Relaxed structures from a DFT study of Cl substituting for Rh at the Σ3 (111)[1-10] symmetric tilt grain boundary in CsCl-type RhAl

They can include metastable forms and reference structures, such as a clean host or a free molecule. Learned potentials proposed many of the starting structures, and made any amorphous part.

A periodic cell (Al56ClRh55), relaxed in r2SCAN with the first 20 atoms held:
112
Lattice="8.4246 0 0 4.2123 7.2959 0 0 0 24.8671" pbc="T T T"
Rh 2.106 1.216 0
Rh 6.318 1.216 0
Rh 4.212 4.864 0
Rh 8.425 4.864 0
Al 0 0 1.223
Al 4.212 0 1.223
Al 2.106 3.648 1.223
Al 6.318 3.648 1.223
Rh 4.212 2.432 1.934
Rh 8.425 2.432 1.934
Rh 6.318 6.08 1.934
Rh 10.531 6.08 1.934
Rh 4.212 2.432 22.933
Rh 8.425 2.432 22.933
Rh 6.318 6.08 22.933
Rh 10.531 6.08 22.933
Al 0 0 23.644
Al 4.212 0 23.644
Al 2.106 3.648 23.644
Al 6.318 3.648 23.644
Al 2.106 1.215 2.711
Al 6.318 1.217 2.703
Al 4.214 4.862 2.703
Al 8.422 4.862 2.702
Rh 2.106 3.647 3.668
Rh 6.318 3.647 3.663
Rh 4.212 7.294 3.668
Rh 8.424 7.295 3.667
Al 4.21 2.429 4.47
Al 8.426 2.429 4.47
Al 6.318 6.08 4.47
Al 10.53 6.078 4.458
Rh 6.318 1.227 5.334
Rh 4.224 4.854 5.334
Rh 8.413 4.855 5.334
Rh 2.106 1.214 5.351
Al 2.106 3.645 6.198
Al 6.318 3.645 6.204
Al 4.212 7.292 6.198
Al 8.424 7.292 6.197
Rh 10.53 6.076 6.992
Rh 4.205 2.424 7.055
Rh 8.431 2.424 7.054
Rh 6.318 6.084 7.054
Al 6.318 1.201 7.916
Al 4.202 4.864 7.917
Al 8.434 4.864 7.916
Al 2.106 1.211 8.017
Rh 6.318 3.643 8.725
Rh 10.53 3.662 8.719
Rh 8.441 7.281 8.719
Rh 12.619 7.281 8.718
Al 10.531 6.073 9.638
Al 4.199 2.419 9.666
Al 8.437 2.419 9.664
Al 6.318 6.087 9.661
Rh 6.319 1.223 10.462
Rh 4.224 4.853 10.463
Rh 8.414 4.854 10.462
Al 6.319 3.643 11.209
Al 10.531 3.728 11.184
Al 8.501 7.247 11.183
Al 12.558 7.246 11.182
Cl 2.098 1.192 11.408
Rh 10.531 6.079 12.435
Rh 4.362 2.519 12.531
Rh 8.276 2.521 12.532
Rh 6.32 5.9 12.534
Al 2.107 3.647 13.675
Al 6.319 3.645 13.676
Al 4.21 7.29 13.677
Al 8.43 7.291 13.675
Rh 6.32 1.203 14.41
Rh 4.203 4.866 14.411
Rh 8.436 4.866 14.411
Rh 2.107 1.212 14.49
Al 4.215 2.43 15.178
Al 8.424 2.43 15.178
Al 6.319 6.074 15.179
Al 10.532 6.077 15.171
Rh 6.319 3.645 16.14
Rh 10.532 3.658 16.148
Rh 8.436 7.287 16.147
Rh 12.627 7.288 16.148
Al 6.319 1.213 16.939
Al 4.213 4.861 16.939
Al 8.426 4.861 16.939
Al 2.107 1.213 16.959
Rh 4.213 2.43 17.819
Rh 8.425 2.43 17.819
Rh 6.319 6.078 17.819
Rh 10.532 6.078 17.829
Al 2.107 3.648 18.669
Al 6.319 3.647 18.666
Al 4.211 7.294 18.67
Al 8.427 7.294 18.669
Rh 2.107 1.215 19.53
Rh 6.319 1.216 19.528
Rh 4.214 4.863 19.527
Rh 8.424 4.863 19.528
Al 4.213 2.431 20.4
Al 8.425 2.432 20.4
Al 6.319 6.079 20.399
Al 10.531 6.079 20.401
Rh 0.001 0 21.2
Rh 4.212 0 21.2
Rh 2.107 3.647 21.2
Rh 6.318 3.648 21.199
Al 2.106 1.216 22.167
Al 6.319 1.216 22.165
Al 4.212 4.864 22.164
Al 8.425 4.864 22.165

A periodic cell (Al56ClRh55), relaxed in r2SCAN with the first 20 atoms held:
112
Lattice="8.4246 0 0 4.2123 7.2959 0 0 0 24.8671" pbc="T T T"
Rh 2.106 1.216 0
Rh 6.318 1.216 0
Rh 4.212 4.864 0
Rh 8.425 4.864 0
Al 0 0 1.223
Al 4.212 0 1.223
Al 2.106 3.648 1.223
Al 6.318 3.648 1.223
Rh 4.212 2.432 1.934
Rh 8.425 2.432 1.934
Rh 6.318 6.08 1.934
Rh 10.531 6.08 1.934
Rh 4.212 2.432 22.933
Rh 8.425 2.432 22.933
Rh 6.318 6.08 22.933
Rh 10.531 6.08 22.933
Al 0 0 23.644
Al 4.212 0 23.644
Al 2.106 3.648 23.644
Al 6.318 3.648 23.644
Al 2.106 1.215 2.695
Al 6.318 1.216 2.695
Al 4.212 4.864 2.696
Al 8.424 4.864 2.694
Rh -0.001 0 3.661
Rh 4.213 0 3.662
Rh 2.106 3.647 3.662
Rh 6.318 3.647 3.662
Al 4.213 2.432 4.451
Al 8.424 2.431 4.457
Al 6.318 6.079 4.459
Al 10.531 6.079 4.458
Rh 2.105 1.214 5.328
Rh 6.319 1.215 5.328
Rh 4.212 4.864 5.329
Rh 8.424 4.863 5.319
Al 6.319 3.648 6.188
Al 10.528 3.648 6.186
Al 4.213 7.293 6.182
Al 8.424 7.291 6.186
Rh 4.21 2.428 7.013
Rh 8.423 2.438 7.029
Rh 6.327 6.073 7.032
Rh 10.525 6.076 7.032
Al 2.101 1.21 7.905
Al 6.324 1.211 7.902
Al 4.21 4.863 7.902
Al 8.424 4.862 7.887
Rh 4.21 0 8.709
Rh 2.103 3.643 8.709
Rh 6.311 3.646 8.722
Rh 4.224 7.291 8.682
Al 4.208 2.417 9.595
Al 8.43 2.401 9.66
Al 6.294 6.1 9.686
Al 10.554 6.097 9.665
Rh 2.115 1.233 10.416
Rh 6.327 1.201 10.396
Rh 4.182 4.879 10.399
Rh 8.431 4.886 10.386
Al 0.007 0.008 11.193
Al 6.475 3.703 11.158
Al 10.422 3.697 11.167
Al 8.434 7.247 11.174
Rh 8.443 2.476 12.433
Cl 4.622 3.015 12.434
Rh 10.486 6.078 12.431
Rh 6.414 6.157 12.436
Al 0.007 0.009 13.674
Al 6.475 3.702 13.709
Al 10.422 3.697 13.7
Al 8.436 7.248 13.693
Rh 2.115 1.234 14.451
Rh 6.327 1.199 14.472
Rh 4.183 4.88 14.467
Rh 8.431 4.886 14.48
Al 8.43 2.4 15.207
Al 6.294 6.1 15.182
Al 10.554 6.097 15.202
Al 4.208 2.417 15.271
Rh 6.312 3.646 16.145
Rh 4.211 0 16.159
Rh 2.104 3.643 16.158
Rh 4.225 7.29 16.185
Al 2.102 1.21 16.962
Al 6.325 1.211 16.965
Al 4.211 4.863 16.965
Al 8.424 4.862 16.98
Rh 8.423 2.438 17.838
Rh 6.327 6.073 17.835
Rh 10.526 6.075 17.836
Rh 4.21 2.428 17.853
Al 6.319 3.648 18.679
Al 10.528 3.648 18.681
Al 4.214 7.293 18.684
Al 8.424 7.291 18.681
Rh 2.106 1.215 19.539
Rh 6.319 1.215 19.539
Rh 4.213 4.864 19.538
Rh 8.424 4.862 19.549
Al 4.213 2.432 20.416
Al 8.425 2.43 20.41
Al 6.318 6.079 20.408
Al 10.531 6.079 20.409
Rh 0 0 21.206
Rh 4.212 0 21.205
Rh 2.107 3.648 21.205
Rh 6.318 3.647 21.205
Al 2.106 1.216 22.171
Al 6.319 1.216 22.172
Al 4.212 4.864 22.171
Al 8.425 4.864 22.173

A slab (Al56ClRh55), relaxed in r2SCAN with the first 20 atoms held:
112
Lattice="8.4246 0 0 4.2123 7.2959 0 0 0 36.31" pbc="T T F"
Rh 4.208 2.438 16.63
Rh 8.42 2.438 16.63
Rh 6.314 6.086 16.63
Rh 10.526 6.086 16.63
Al 4.208 0.006 17.323
Al 8.421 0.006 17.323
Al 6.314 3.654 17.323
Al 10.527 3.654 17.323
Rh 2.102 1.222 18.542
Rh 6.314 1.222 18.542
Rh 4.208 4.87 18.542
Rh 8.42 4.87 18.542
Al 4.208 0.006 19.759
Al 8.421 0.006 19.759
Al 6.314 3.654 19.759
Al 10.527 3.654 19.759
Rh 4.208 2.438 20.448
Rh 8.42 2.438 20.448
Rh 6.314 6.086 20.448
Rh 10.526 6.086 20.448
Rh 4.208 2.438 6.501
Rh 8.42 2.438 6.501
Rh 6.314 6.086 6.501
Rh 10.526 6.086 6.501
Al 4.208 0.007 7.135
Al 8.42 0.007 7.135
Al 6.314 3.655 7.135
Al 10.526 3.655 7.135
Rh 2.102 1.222 8.093
Rh 6.314 1.222 8.093
Rh 4.208 4.87 8.093
Rh 8.42 4.87 8.093
Al 4.208 2.439 8.888
Al 8.42 2.439 8.888
Al 6.314 6.087 8.888
Al 10.526 6.087 8.888
Rh 4.208 0.006 9.8
Rh 8.42 0.006 9.8
Rh 6.314 3.654 9.8
Rh 10.526 3.654 9.8
Al 2.102 1.222 10.592
Al 6.314 1.222 10.592
Al 4.208 4.87 10.592
Al 8.42 4.87 10.592
Rh 4.208 2.438 11.5
Rh 8.42 2.438 11.5
Rh 6.314 6.086 11.5
Rh 10.526 6.086 11.5
Al 4.208 0.005 12.32
Al 8.42 0.005 12.32
Al 6.314 3.653 12.32
Al 10.526 3.653 12.32
Rh 2.102 1.222 13.199
Rh 6.314 1.222 13.199
Rh 4.208 4.87 13.199
Rh 8.42 4.87 13.199
Al 4.208 2.438 14.073
Al 8.42 2.438 14.073
Al 6.314 6.085 14.073
Al 10.526 6.085 14.074
Rh 4.208 0.006 14.877
Rh 8.42 0.006 14.877
Rh 6.314 3.654 14.877
Rh 10.526 3.653 14.877
Al 2.102 1.222 15.833
Al 6.314 1.222 15.833
Al 4.208 4.87 15.833
Al 8.42 4.87 15.833
Al 2.102 1.221 21.249
Al 6.314 1.223 21.242
Al 4.209 4.87 21.241
Al 8.418 4.869 21.241
Rh 4.207 0.005 22.207
Rh 8.42 0.005 22.207
Rh 6.314 3.653 22.202
Rh 10.526 3.653 22.206
Al 4.205 2.435 23.009
Al 8.422 2.435 23.009
Al 6.314 6.088 23.01
Al 10.526 6.086 22.985
Rh 2.101 1.22 23.892
Rh 6.314 1.225 23.882
Rh 4.213 4.866 23.879
Rh 8.415 4.866 23.879
Al 6.314 3.651 24.746
Al 0.004 0.009 24.764
Al 4.199 0.009 24.764
Al 10.526 3.643 24.759
Rh 10.526 6.084 25.542
Rh 4.195 2.43 25.597
Rh 8.432 2.43 25.597
Rh 6.314 6.095 25.601
Al 6.314 1.22 26.46
Al 4.21 4.867 26.458
Al 8.417 4.867 26.458
Al 2.102 1.214 26.574
Rh 6.314 3.65 27.245
Rh 0.013 0.018 27.308
Rh 4.19 0.018 27.308
Rh 2.101 3.617 27.303
Al 10.526 6.037 28.063
Al 4.193 2.419 28.251
Al 8.434 2.419 28.251
Al 6.314 6.103 28.261
Rh 6.314 1.228 28.966
Rh 4.217 4.849 28.96
Rh 8.41 4.849 28.96
Al 6.314 3.644 29.786
Al 10.526 3.852 29.89
Al 8.826 7.054 29.881
Al 12.226 7.054 29.881
Cl 2.101 1.979 31.084

A slab (Al56ClRh55), relaxed in r2SCAN with the first 20 atoms held:
112
Lattice="8.4246 0 0 4.2123 7.2959 0 0 0 36.31" pbc="T T F"
Rh 4.208 2.438 16.63
Rh 8.42 2.438 16.63
Rh 6.314 6.086 16.63
Rh 10.526 6.086 16.63
Al 4.208 0.006 17.323
Al 8.421 0.006 17.323
Al 6.314 3.654 17.323
Al 10.527 3.654 17.323
Rh 2.102 1.222 18.542
Rh 6.314 1.222 18.542
Rh 4.208 4.87 18.542
Rh 8.42 4.87 18.542
Al 4.208 0.006 19.759
Al 8.421 0.006 19.759
Al 6.314 3.654 19.759
Al 10.527 3.654 19.759
Rh 4.208 2.438 20.448
Rh 8.42 2.438 20.448
Rh 6.314 6.086 20.448
Rh 10.526 6.086 20.448
Cl 2.999 4.169 5.113
Rh 8.361 2.402 6.505
Rh 4.285 2.486 6.487
Rh 6.348 6.101 6.51
Rh 10.607 6.126 6.486
Al 4.244 0.026 7.128
Al 0.018 0.015 7.2
Al 10.465 3.616 7.206
Al 6.336 3.664 7.2
Rh 2.121 1.224 8.091
Rh 6.282 1.2 8.101
Rh 8.433 4.882 8.091
Al 8.412 2.431 8.902
Al 4.208 2.502 8.871
Al 10.586 6.049 8.871
Al 6.269 6.058 8.879
Rh 4.204 0.002 9.799
Rh 8.42 0.012 9.812
Rh 6.32 3.648 9.812
Rh 10.52 3.648 9.801
Al 4.207 4.868 10.533
Al 2.109 1.218 10.6
Al 6.308 1.216 10.601
Al 8.423 4.874 10.599
Rh 4.206 2.45 11.486
Rh 8.421 2.437 11.536
Rh 6.302 6.077 11.484
Rh 10.537 6.076 11.486
Al 4.207 0.004 12.31
Al 8.42 0.005 12.33
Al 6.314 3.651 12.33
Al 10.525 3.651 12.326
Rh 2.111 1.214 13.201
Rh 6.304 1.214 13.2
Rh 4.208 4.869 13.196
Rh 8.419 4.88 13.202
Al 4.208 2.438 14.07
Al 8.42 2.437 14.08
Al 6.313 6.084 14.07
Al 10.527 6.084 14.07
Rh 4.208 0.005 14.88
Rh 8.42 0.006 14.879
Rh 6.315 3.652 14.878
Rh 10.526 3.652 14.877
Al 2.103 1.221 15.835
Al 6.313 1.221 15.835
Al 4.208 4.87 15.83
Al 8.42 4.871 15.836
Al 2.102 1.222 21.247
Al 6.314 1.222 21.247
Al 4.208 4.87 21.247
Al 8.42 4.87 21.247
Rh 4.208 0.005 22.202
Rh 8.42 0.006 22.202
Rh 6.314 3.654 22.202
Rh 10.526 3.653 22.202
Al 4.208 2.438 23.013
Al 8.42 2.438 23.013
Al 6.314 6.085 23.013
Al 10.526 6.085 23.013
Rh 2.101 1.222 23.878
Rh 6.314 1.222 23.878
Rh 4.208 4.87 23.878
Rh 8.42 4.869 23.878
Al 4.208 0.006 24.754
Al 8.42 0.006 24.753
Al 6.314 3.654 24.753
Al 10.526 3.654 24.753
Rh 4.208 2.438 25.588
Rh 8.42 2.438 25.588
Rh 6.314 6.086 25.588
Rh 10.526 6.086 25.588
Al 2.101 1.222 26.476
Al 6.314 1.222 26.476
Al 4.207 4.87 26.475
Al 8.42 4.87 26.476
Rh 4.208 0.007 27.26
Rh 8.42 0.007 27.26
Rh 6.314 3.655 27.26
Rh 10.526 3.655 27.26
Al 4.208 2.438 28.317
Al 8.42 2.438 28.317
Al 6.314 6.087 28.317
Al 10.526 6.087 28.317
Rh 2.101 1.223 28.96
Rh 6.314 1.223 28.96
Rh 4.207 4.871 28.96
Rh 8.42 4.871 28.96
Al 4.208 0.006 29.818
Al 8.42 0.006 29.818
Al 6.314 3.654 29.818
Al 10.526 3.654 29.818

A slab (Al56ClRh55), relaxed in r2SCAN with the first 20 atoms held:
112
Lattice="8.4246 0 0 4.2123 7.2959 0 0 0 36.31" pbc="T T F"
Rh 4.208 2.438 16.63
Rh 8.42 2.438 16.63
Rh 6.314 6.086 16.63
Rh 10.526 6.086 16.63
Al 4.208 0.006 17.323
Al 8.421 0.006 17.323
Al 6.314 3.654 17.323
Al 10.527 3.654 17.323
Rh 2.102 1.222 18.542
Rh 6.314 1.222 18.542
Rh 4.208 4.87 18.542
Rh 8.42 4.87 18.542
Al 4.208 0.006 19.759
Al 8.421 0.006 19.759
Al 6.314 3.654 19.759
Al 10.527 3.654 19.759
Rh 4.208 2.438 20.448
Rh 8.42 2.438 20.448
Rh 6.314 6.086 20.448
Rh 10.526 6.086 20.448
Cl 6.91 3.998 5.055
Rh 8.473 2.514 6.476
Rh 6.406 6.094 6.477
Rh 10.536 6.089 6.545
Al 0.022 0.021 7.081
Al 4.236 0.032 7.167
Al 6.281 3.634 7.243
Al 2.14 3.663 7.166
Rh 2.104 1.22 8.056
Rh 6.311 1.247 8.094
Rh 4.228 4.854 8.092
Rh 8.433 4.876 8.137
Al 4.205 2.435 8.771
Al 8.427 2.434 8.895
Al 6.315 6.09 8.895
Al 10.538 6.091 8.915
Rh 4.201 0.025 9.788
Rh 8.417 0.003 9.823
Rh 2.116 3.636 9.787
Rh 6.31 3.651 9.806
Al 2.101 1.221 10.584
Al 6.312 1.224 10.596
Al 4.21 4.864 10.595
Al 8.422 4.869 10.607
Rh 4.207 2.437 11.491
Rh 8.42 2.442 11.5
Rh 6.319 6.082 11.5
Rh 10.516 6.079 11.495
Al 4.206 0.007 12.319
Al 8.419 0.004 12.325
Al 10.528 3.649 12.318
Al 6.311 3.651 12.325
Rh 2.099 1.22 13.194
Rh 6.314 1.218 13.198
Rh 4.205 4.871 13.198
Rh 8.42 4.869 13.207
Al 4.207 2.436 14.066
Al 8.42 2.436 14.075
Al 6.313 6.085 14.075
Al 10.525 6.084 14.076
Rh 4.207 0.007 14.877
Rh 8.419 0.005 14.878
Rh 6.312 3.652 14.877
Rh 10.527 3.651 14.877
Al 2.102 1.221 15.833
Al 6.313 1.221 15.835
Al 4.207 4.869 15.835
Al 8.42 4.87 15.837
Al 2.102 1.222 21.247
Al 6.314 1.222 21.247
Al 4.208 4.87 21.247
Al 8.42 4.87 21.247
Rh 4.208 0.005 22.202
Rh 8.42 0.005 22.202
Rh 6.314 3.653 22.202
Rh 10.526 3.653 22.202
Al 4.208 2.437 23.013
Al 8.42 2.437 23.013
Al 6.314 6.085 23.013
Al 10.526 6.085 23.013
Rh 2.102 1.221 23.878
Rh 6.314 1.221 23.878
Rh 4.208 4.869 23.878
Rh 8.42 4.869 23.878
Al 4.208 0.005 24.754
Al 8.42 0.005 24.754
Al 6.314 3.653 24.754
Al 10.527 3.653 24.754
Rh 4.208 2.437 25.588
Rh 8.42 2.437 25.588
Rh 6.314 6.085 25.588
Rh 10.527 6.085 25.588
Al 2.102 1.222 26.476
Al 6.314 1.222 26.476
Al 4.208 4.869 26.476
Al 8.42 4.869 26.476
Rh 4.208 0.006 27.26
Rh 8.42 0.006 27.26
Rh 6.314 3.654 27.26
Rh 10.527 3.654 27.26
Al 4.208 2.438 28.317
Al 8.421 2.438 28.317
Al 6.314 6.086 28.317
Al 10.527 6.086 28.317
Rh 2.102 1.223 28.96
Rh 6.314 1.223 28.96
Rh 4.208 4.871 28.96
Rh 8.421 4.871 28.96
Al 4.208 0.006 29.818
Al 8.42 0.006 29.818
Al 6.314 3.654 29.818
Al 10.527 3.654 29.818
